Tetragonal Ag4La3SbO4S4 from first principles

Ag4La3SbO4S4 was derived from AgBiOS (P4/nmm; itself a constructed crystal) by replacing 25% of the Bi by Sb in an ordered pattern, then replacing Bi by La.

Method
Structure relaxed by r2SCAN in the program VASP. Also run on that structure: the hybrid HSE06 (VASP). Relaxed separately: PBEsol (VASP).

Computing times, on virtual CPUs of a shared Intel Xeon server
Method | k-points | One run
r2SCAN (VASP) | 6×6×6 | 6.8 min on 4 CPUs
PBEsol (VASP) | 6×6×6 | 7.3 min on 2 CPUs
TM (VASP) | 6×6×6 | 6 min on 4 CPUs
MS2 (VASP) | 6×6×6 | 8.4 min on 4 CPUs
HSE06 (VASP) | 6×6×6 | 90 min on 16 CPUs
One run is the wall time to compute the 16-atom cell from scratch, at fixed geometry with those k-points, plus any analysis of its bands, orbitals and charges, which differs between methods. HSE06 (VASP) takes its exact exchange from every second k-point along each axis.

A machine-learned potential finds that this structure, once disturbed, distorts and gains at least 13 meV per atom. Spin-orbit coupling is left out of the properties listed below, though the crystal holds Sb. The formation energy's elemental references include the S8 molecule.

Properties
Method | Band gap (eV) | Formation energy (eV/atom) | Volume per atom (Å³) | Harmonic-mean electron mass (m_e)
r2SCAN | 2.06 | −1.876 | 18.34 | 0.764
HSE06 | 2.69 | n/a | n/a | n/a
PBEsol | 1.77 | −1.726 | 17.56 | 0.672

In r2SCAN the valence edge is mainly S p and Ag d.

Stability
At 0 K, the machine-learned potential SevenNet-0 finds it unstable, with imaginary vibration at the zone centre (down to 48i cm⁻¹).

Structure
The crystal is tetragonal (I4mm). Its primitive cell in extended XYZ format, in Å:
16
Lattice="-4.0073 4.0073 0 -4.0073 -4.0073 0 4.0073 0 9.137" pbc="T T T"
O 0.076 0 4.538
O -4.083 0 4.538
O -2.004 -2.08 4.538
O -2.004 2.08 4.538
S 2.004 0 7.339
S -2.004 0 7.257
S -4.007 -2.004 1.712
S -4.007 2.004 1.712
Ag -8 0 0.028
Ag -4.022 0 0.028
Ag -6.011 1.989 0.028
Ag -6.011 -1.989 0.028
Sb -6.011 0 3.586
La -2.004 0 3.225
La 0 2.004 5.864
La 0 -2.004 5.864